Relaxed structures: Imma Ca3GeO(110) on Fm-3m CaF2(111)

2 cells of Ca3GeO(110) on 6 of CaF2(111), with [001] along [1-21]; the film is strained by +0.1% and −0.4% in the plane and +0.2% along its normal. The learned potential PET-MAD placed the film on the substrate, for up to three pairs of terminations. DFT then relaxed up to 6 Å on each side of the interface, with the rest of the substrate held and the rest of the film rigid, and the same atoms of each slab alone.

The interface (90 Ca, 72 F, 18 Ge and 18 O atoms), relaxed in r2SCAN+rVV10:
198
Lattice="0 6.6465 0 -11.5121 0 0 0 0 56" pbc="T T F"
F -11.508 0.002 6.75
F -7.67 0.002 6.75
F -3.833 0.002 6.75
F -9.589 3.325 6.75
F -5.752 3.325 6.75
F -1.914 3.325 6.75
Ca -9.591 1.106 7.559
Ca -5.754 1.106 7.559
Ca -1.917 1.106 7.559
Ca -11.51 4.429 7.559
Ca -7.673 4.429 7.559
Ca -3.835 4.429 7.559
F -11.508 2.216 8.35
F -7.67 2.216 8.35
F -3.833 2.216 8.35
F -9.589 5.539 8.35
F -5.752 5.539 8.35
F -1.914 5.539 8.35
F -9.593 1.107 9.892
F -5.756 1.107 9.892
F -1.918 1.107 9.892
F -7.674 4.431 9.892
F -3.837 4.431 9.892
F 0 4.431 9.892
Ca -7.678 2.215 10.676
Ca -3.841 2.215 10.676
Ca -0.004 2.215 10.676
Ca -9.597 5.538 10.676
Ca -5.76 5.538 10.676
Ca -1.922 5.538 10.676
F -9.593 3.322 11.464
F -5.756 3.322 11.464
F -1.919 3.322 11.464
F -7.675 6.645 11.464
F -3.837 6.645 11.464
F 0 6.645 11.464
F -7.675 2.216 13.036
F -3.837 2.216 13.036
F 0 2.216 13.036
F -9.593 5.539 13.036
F -5.756 5.539 13.036
F -1.919 5.539 13.036
Ca -7.675 0 13.819
Ca -3.837 0 13.819
Ca 0 0 13.819
Ca -9.593 3.323 13.819
Ca -5.756 3.323 13.819
Ca -1.919 3.323 13.819
F -9.593 1.108 14.602
F -5.756 1.108 14.602
F -1.919 1.108 14.602
F -7.675 4.431 14.602
F -3.837 4.431 14.602
F 0 4.431 14.602
F -7.675 0 16.169
F -3.837 0 16.169
F 0 0 16.169
F -9.593 3.323 16.169
F -5.756 3.323 16.169
F -1.919 3.323 16.169
Ca -9.593 1.108 16.952
Ca -5.756 1.108 16.952
Ca -1.919 1.108 16.952
Ca -7.675 4.431 16.952
Ca -3.837 4.431 16.952
Ca 0 4.431 16.952
F -7.675 2.216 17.735
F -3.837 2.216 17.735
F 0 2.216 17.735
F -9.593 5.539 17.735
F -5.756 5.539 17.735
F -1.919 5.539 17.735
F -9.604 1.101 19.281
F -5.751 1.06 19.3
F -1.913 1.087 19.31
F -7.672 4.448 19.302
F -3.83 4.416 19.29
F -0.009 4.463 19.303
Ca -3.855 2.141 20.082
Ca -11.483 2.242 20.053
Ca -7.677 2.254 20.07
Ca -9.602 5.515 20.09
Ca -5.731 5.499 20.125
Ca -1.942 5.551 20.1
F -7.717 0.043 20.812
F -9.593 3.314 20.82
F -5.728 3.262 20.81
F -1.927 3.327 20.799
F -11.484 0.049 20.898
F -3.837 6.545 20.953
F -3.783 2.123 22.388
F -11.489 2.381 22.429
F -7.704 2.388 22.474
F -9.607 5.388 22.549
F -5.965 5.355 22.479
F -1.767 5.503 22.549
Ca -7.68 0.106 23.042
Ca -1.985 3.291 23.044
Ca -0.017 0.156 23.185
Ca -5.638 3.222 23.245
Ca -9.606 3.244 23.431
Ca -3.802 6.608 23.659
F -5.798 1.016 23.815
F -9.598 1.034 23.873
F -1.855 1.303 24.023
F -3.7 4.272 24.049
F -7.732 6.357 25.186
F -0.144 0.004 25.424
O -6.094 3.354 25.363
Ca -6.429 1.349 26.221
Ca -9.632 0.378 26.311
Ca -1.361 1.686 26.442
Ca -4.188 3.796 26.421
Ge -10.088 3.449 26.464
Ca -7.314 4.635 26.601
Ge -3.868 0.055 26.726
Ca -1.017 5.13 26.831
O -2.189 3.407 27.806
O -7.944 0.068 27.869
Ca -3.333 1.786 29.115
Ca -8.689 1.846 29.205
Ge -6.039 3.399 29.234
Ca -9.147 5.238 29.206
Ca -6.048 6.487 29.198
Ge -0.286 0.112 29.272
Ca -0.298 3.117 29.259
Ca -3.048 5.083 29.328
O -4.129 0.092 30.591
O -9.885 3.431 30.551
Ca -5.256 1.746 31.803
Ca -11.012 5.069 31.803
Ge -7.97 0.094 31.921
Ca -2.214 0.365 31.923
Ge -2.214 3.418 31.921
Ca -7.97 3.688 31.923
Ca -10.682 1.745 32.04
Ca -4.926 5.068 32.04
O -0.294 0.083 33.28
O -6.05 3.407 33.28
Ca -7.174 1.744 34.519
Ca -1.418 5.067 34.519
Ge -4.133 0.071 34.637
Ca -4.13 3.124 34.637
Ge -9.889 3.394 34.637
Ca -9.886 6.447 34.637
Ca -1.089 1.744 34.756
Ca -6.845 5.067 34.756
O -7.971 0.083 35.996
O -2.215 3.406 35.996
Ca -9.095 1.746 37.234
Ca -3.338 5.069 37.234
Ge -0.297 0.094 37.352
Ca -6.053 0.365 37.355
Ge -6.053 3.418 37.352
Ca -0.296 3.688 37.355
Ca -3.009 1.745 37.471
Ca -8.765 5.068 37.471
O -4.133 0.083 38.712
O -9.889 3.407 38.712
Ca -11.013 1.744 39.951
Ca -5.257 5.067 39.951
Ge -7.971 0.071 40.069
Ca -7.969 3.124 40.068
Ge -2.215 3.394 40.069
Ca -2.213 6.447 40.068
Ca -4.928 1.744 40.187
Ca -10.684 5.067 40.187
O -0.297 0.083 41.428
O -6.053 3.406 41.428
Ca -1.421 1.746 42.666
Ca -7.177 5.069 42.666
Ge -4.136 0.094 42.784
Ca -9.891 0.365 42.786
Ge -9.892 3.418 42.784
Ca -4.135 3.688 42.786
Ca -6.848 1.745 42.903
Ca -1.091 5.068 42.903
O -7.982 0.099 44.112
O -2.206 3.411 44.108
Ge -0.288 0.081 45.429
Ca -3.274 1.755 45.371
Ca -6.04 6.456 45.413
Ca -8.728 1.821 45.535
Ge -6.079 3.421 45.473
Ca -9.181 5.184 45.485
Ca -0.302 3.108 45.575
Ca -2.961 5.103 45.583
O -4.114 0.091 46.857
O -9.899 3.336 47.006
Ca -5.197 1.778 47.914
Ge -2.513 3.371 48.023
Ge -7.671 0.069 48.053
Ca -8.001 3.723 48.099
Ca -4.934 5.112 48.177
Ca -2.056 0.443 48.26
Ca -10.405 1.182 48.27
Ca -11.416 4.643 48.491
O -0.251 6.563 49.197

The strained slab of Imma Ca3GeO(110) alone (54 Ca, 18 Ge and 18 O atoms), relaxed in r2SCAN+rVV10:
90
Lattice="0 6.6465 0 -11.5121 0 0 0 0 38.4" pbc="T T F"
O -6.089 3.182 7.349
Ca -6.435 1.255 8.03
Ca -4.287 3.71 8.287
Ca -7.453 4.442 8.276
Ca -9.831 0.35 8.449
Ca -1.419 1.734 8.388
Ge -10.184 3.334 8.5
Ge -3.813 6.643 8.549
Ca -1.137 5.032 8.617
O -7.94 6.606 9.538
O -2.222 3.368 9.703
Ge -0.244 0.048 11.046
Ca -3.372 1.744 10.982
Ca -9.079 5.085 11.027
Ca -6.022 6.385 10.964
Ca -8.652 1.786 11.086
Ca -0.294 3.098 11.138
Ge -6.05 3.354 11.116
Ca -3.052 5.028 11.184
O -4.124 0.038 12.436
O -9.867 3.369 12.43
Ca -5.244 1.692 13.65
Ca -11 5.015 13.65
Ge -7.958 0.041 13.768
Ca -2.202 0.311 13.771
Ge -2.202 3.364 13.768
Ca -7.958 3.634 13.771
Ca -10.67 1.692 13.887
Ca -4.914 5.015 13.887
O -0.282 0.03 15.128
O -6.038 3.353 15.128
Ca -7.162 1.691 16.367
Ca -1.407 5.014 16.367
Ge -4.121 0.017 16.485
Ca -4.118 3.07 16.484
Ge -9.877 3.341 16.485
Ca -9.874 6.393 16.484
Ca -1.077 1.69 16.604
Ca -6.833 5.013 16.604
O -7.959 0.029 17.844
O -2.203 3.352 17.844
Ca -9.083 1.692 19.082
Ca -3.327 5.015 19.082
Ge -0.285 0.041 19.2
Ca -6.041 0.311 19.202
Ge -6.041 3.364 19.2
Ca -0.284 3.634 19.202
Ca -2.997 1.692 19.319
Ca -8.753 5.015 19.319
O -4.121 0.03 20.56
O -9.877 3.353 20.56
Ca -11.001 1.691 21.799
Ca -5.245 5.014 21.799
Ge -7.96 0.017 21.916
Ca -7.957 3.07 21.916
Ge -2.204 3.341 21.916
Ca -2.201 6.393 21.916
Ca -4.916 1.69 22.035
Ca -10.672 5.013 22.035
O -0.285 0.029 23.276
O -6.042 3.352 23.276
Ca -1.409 1.692 24.514
Ca -7.165 5.015 24.514
Ge -4.124 0.041 24.631
Ca -9.879 0.311 24.634
Ge -9.88 3.364 24.631
Ca -4.123 3.634 24.634
Ca -6.836 1.692 24.75
Ca -1.079 5.015 24.75
O -7.97 0.045 25.959
O -2.194 3.358 25.955
Ca -3.262 1.701 27.219
Ge -0.276 0.027 27.276
Ge -6.067 3.367 27.321
Ca -9.169 5.13 27.333
Ca -6.028 6.402 27.26
Ca -8.716 1.768 27.382
Ca -0.29 3.054 27.422
Ca -2.949 5.05 27.43
O -4.102 0.037 28.705
O -9.887 3.283 28.853
Ca -5.185 1.724 29.761
Ge -7.659 0.016 29.9
Ge -2.501 3.318 29.871
Ca -7.989 3.669 29.947
Ca -4.922 5.059 30.024
Ca -2.044 0.389 30.107
Ca -10.393 1.128 30.117
Ca -11.404 4.589 30.338
O -0.239 6.509 31.044

The interface (90 Ca, 72 F, 18 Ge and 18 O atoms), relaxed in r2SCAN+rVV10:
198
Lattice="0 6.6465 0 -11.5121 0 0 0 0 57.6" pbc="T T F"
F -11.508 0.002 7.062
F -7.67 0.002 7.062
F -3.833 0.002 7.062
F -9.589 3.325 7.062
F -5.752 3.325 7.062
F -1.914 3.325 7.062
Ca -9.591 1.106 7.871
Ca -5.754 1.106 7.871
Ca -1.917 1.106 7.871
Ca -11.51 4.429 7.871
Ca -7.673 4.429 7.871
Ca -3.835 4.429 7.871
F -11.508 2.216 8.661
F -7.67 2.216 8.661
F -3.833 2.216 8.661
F -9.589 5.539 8.661
F -5.752 5.539 8.661
F -1.914 5.539 8.661
F -9.593 1.107 10.203
F -5.756 1.107 10.203
F -1.918 1.107 10.203
F -7.674 4.431 10.203
F -3.837 4.431 10.203
F 0 4.431 10.203
Ca -7.678 2.215 10.987
Ca -3.841 2.215 10.987
Ca -0.004 2.215 10.987
Ca -9.597 5.538 10.987
Ca -5.76 5.538 10.987
Ca -1.922 5.538 10.987
F -9.593 3.322 11.776
F -5.756 3.322 11.776
F -1.919 3.322 11.776
F -7.675 6.645 11.776
F -3.837 6.645 11.776
F 0 6.645 11.776
F -7.675 2.216 13.347
F -3.837 2.216 13.347
F 0 2.216 13.347
F -9.593 5.539 13.347
F -5.756 5.539 13.347
F -1.919 5.539 13.347
Ca -7.675 0 14.13
Ca -3.837 0 14.13
Ca 0 0 14.13
Ca -9.593 3.323 14.13
Ca -5.756 3.323 14.13
Ca -1.919 3.323 14.13
F -9.593 1.108 14.913
F -5.756 1.108 14.913
F -1.919 1.108 14.913
F -7.675 4.431 14.913
F -3.837 4.431 14.913
F 0 4.431 14.913
F -7.675 0 16.48
F -3.837 0 16.48
F 0 0 16.48
F -9.593 3.323 16.48
F -5.756 3.323 16.48
F -1.919 3.323 16.48
Ca -9.593 1.108 17.263
Ca -5.756 1.108 17.263
Ca -1.919 1.108 17.263
Ca -7.675 4.431 17.263
Ca -3.837 4.431 17.263
Ca 0 4.431 17.263
F -7.675 2.216 18.047
F -3.837 2.216 18.047
F 0 2.216 18.047
F -9.593 5.539 18.047
F -5.756 5.539 18.047
F -1.919 5.539 18.047
F -9.591 1.114 19.592
F -5.752 1.092 19.614
F -1.916 1.069 19.589
F -11.509 4.44 19.621
F -7.682 4.433 19.622
F -3.839 4.462 19.602
Ca -7.694 2.194 20.394
Ca -0.008 2.214 20.378
Ca -3.834 2.274 20.371
Ca -9.569 5.54 20.391
Ca -1.914 5.498 20.4
Ca -5.759 5.553 20.431
F -5.806 3.278 21.136
F -11.446 0.048 21.162
F -7.712 0.009 21.201
F -3.8 0.098 21.201
F -1.89 3.189 21.158
F -9.634 3.315 21.214
F -3.812 4.077 22.531
F -7.7 2.224 22.718
F -1.677 5.46 22.677
F -9.552 5.511 22.788
F -5.879 5.696 22.784
F -0.071 2.282 22.851
Ca -11.4 0.018 23.442
Ca -3.691 6.189 23.418
Ca -9.646 3.326 23.529
Ca -5.733 3.383 23.469
Ca -7.687 0.076 23.69
F -3.996 1.754 23.704
Ca -2.028 3.241 23.683
F -9.598 1.159 24.352
F -7.776 4.333 24.436
F -1.674 0.76 24.599
F -0.127 4.664 24.625
F -6.41 1.666 24.956
Ge -4.211 4.735 26.034
Ca -4.338 1.308 26.229
Ca -7.045 3.403 26.423
Ca -1.474 5.909 26.409
O -2.42 1.309 27.575
O -8.015 4.795 27.77
Ca -3.317 3.287 28.566
Ca -9.095 6.515 28.599
Ca -0.531 1.762 28.843
Ca -6.096 5.239 28.775
Ge -6.209 1.638 28.888
Ge -0.382 4.873 28.994
Ca -8.925 3.382 29.18
Ca -3.194 6.621 29.153
O -10.034 1.534 30.149
O -4.245 4.862 30.23
Ca -5.344 3.167 31.401
Ca -11.059 6.487 31.444
Ca -8.092 1.274 31.551
Ge -2.323 1.543 31.61
Ca -2.343 4.598 31.587
Ca -10.87 3.149 31.718
Ge -8.086 4.884 31.669
Ca -5.123 6.454 31.75
O -6.177 1.535 32.935
O -0.421 4.858 32.935
Ca -7.301 3.198 34.173
Ca -1.545 6.521 34.173
Ge -10.015 1.546 34.291
Ca -4.259 1.817 34.293
Ge -4.259 4.869 34.291
Ca -10.015 5.14 34.293
Ca -1.215 3.197 34.41
Ca -6.971 6.52 34.41
O -2.339 1.535 35.65
O -8.095 4.858 35.65
Ca -9.22 3.196 36.889
Ca -3.463 6.519 36.889
Ca -0.419 1.252 37.007
Ge -6.178 1.523 37.007
Ca -6.175 4.575 37.007
Ge -0.422 4.846 37.007
Ca -3.134 3.196 37.126
Ca -8.89 6.519 37.126
O -10.016 1.535 38.366
O -4.26 4.858 38.366
Ca -11.14 3.198 39.604
Ca -5.383 6.521 39.604
Ge -2.342 1.546 39.722
Ca -8.098 1.817 39.724
Ge -8.098 4.869 39.722
Ca -2.341 5.14 39.724
Ca -5.054 3.197 39.841
Ca -10.81 6.52 39.841
O -6.178 1.535 41.082
O -0.422 4.858 41.082
Ca -1.546 3.196 42.321
Ca -7.302 6.519 42.321
Ca -4.258 1.252 42.438
Ge -10.017 1.523 42.439
Ca -10.014 4.575 42.438
Ge -4.26 4.846 42.439
Ca -6.973 3.196 42.557
Ca -1.217 6.519 42.557
O -2.342 1.535 43.798
O -8.098 4.858 43.798
Ca -3.466 3.198 45.036
Ca -9.222 6.521 45.036
Ge -6.19 1.501 45.077
Ca -0.434 1.837 45.122
Ge -0.44 4.857 45.102
Ca -6.196 5.128 45.206
Ca -8.904 3.187 45.308
Ca -3.194 6.523 45.299
O -10.05 1.53 46.452
O -4.26 4.844 46.594
Ca -11.167 6.484 47.537
Ca -5.41 3.047 47.64
Ge -2.426 1.537 47.722
Ca -8.201 1.113 47.925
Ca -2.266 4.594 47.912
Ge -8.066 4.722 47.871
Ca -10.907 3.13 48.103
Ca -5.175 6.523 48.18
O -6.289 1.561 49.025
O -0.417 5.17 49.196
Ca -1.216 0.55 50.221
Ge -10.026 1.562 50.425
Ca -9.988 5.209 50.39
Ca -7.359 2.666 50.49

The strained slab of Imma Ca3GeO(110) alone (54 Ca, 18 Ge and 18 O atoms), relaxed in r2SCAN+rVV10:
90
Lattice="0 6.6465 0 -11.5121 0 0 0 0 38.4" pbc="T T F"
Ca -6.949 3.752 7.071
Ge -4.273 4.843 7.122
Ca -4.345 1.197 7.173
Ca -1.58 5.892 7.358
O -2.394 1.23 8.39
O -8.012 4.83 8.554
Ca -3.354 3.269 9.434
Ca -9.092 6.531 9.4
Ge -6.239 1.679 9.679
Ca -0.536 1.755 9.685
Ca -6.12 5.227 9.69
Ge -0.365 4.853 9.833
Ca -8.901 3.359 9.931
Ca -3.209 6.586 10.028
O -10.029 1.53 10.96
O -4.244 4.845 11.127
Ca -5.344 3.14 12.244
Ca -11.052 6.481 12.271
Ca -8.086 1.268 12.364
Ca -2.334 4.57 12.44
Ge -2.324 1.526 12.457
Ca -10.841 3.155 12.534
Ge -8.082 4.87 12.489
Ca -5.109 6.421 12.63
O -6.169 1.523 13.771
O -0.413 4.847 13.771
Ca -7.293 3.186 15.009
Ca -1.537 6.51 15.009
Ge -10.008 1.535 15.127
Ca -4.251 1.805 15.129
Ge -4.252 4.858 15.127
Ca -10.007 5.128 15.129
Ca -1.207 3.186 15.246
Ca -6.963 6.509 15.246
O -2.332 1.524 16.486
O -8.088 4.847 16.486
Ca -9.212 3.185 17.725
Ca -3.456 6.508 17.725
Ca -0.411 1.241 17.843
Ge -6.17 1.512 17.843
Ca -6.168 4.564 17.843
Ge -0.414 4.835 17.843
Ca -3.126 3.184 17.962
Ca -8.882 6.508 17.962
O -10.008 1.523 19.202
O -4.252 4.847 19.202
Ca -11.132 3.186 20.44
Ca -5.376 6.51 20.44
Ge -2.334 1.535 20.558
Ca -8.09 1.805 20.561
Ge -8.09 4.858 20.558
Ca -2.334 5.128 20.561
Ca -5.046 3.186 20.677
Ca -10.802 6.509 20.677
O -6.17 1.524 21.918
O -0.414 4.847 21.918
Ca -1.538 3.185 23.157
Ca -7.295 6.508 23.157
Ca -4.25 1.241 23.274
Ge -10.009 1.512 23.275
Ca -10.006 4.564 23.274
Ge -4.253 4.835 23.275
Ca -6.965 3.184 23.393
Ca -1.209 6.508 23.393
O -2.335 1.523 24.634
O -8.091 4.847 24.634
Ge -6.183 1.49 25.913
Ca -3.459 3.186 25.872
Ge -0.432 4.846 25.938
Ca -9.215 6.51 25.872
Ca -0.426 1.825 25.958
Ca -6.189 5.117 26.042
Ca -8.896 3.175 26.144
Ca -3.187 6.512 26.135
O -10.043 1.519 27.288
O -4.253 4.833 27.43
Ca -11.159 6.473 28.373
Ca -5.402 3.036 28.476
Ge -2.419 1.526 28.558
Ca -2.258 4.583 28.748
Ge -8.059 4.711 28.708
Ca -8.193 1.101 28.762
Ca -10.9 3.119 28.939
Ca -5.168 6.512 29.016
O -6.281 1.55 29.861
O -0.409 5.159 30.032
Ca -1.208 0.539 31.057
Ca -9.98 5.198 31.226
Ge -10.018 1.551 31.261
Ca -7.351 2.655 31.326
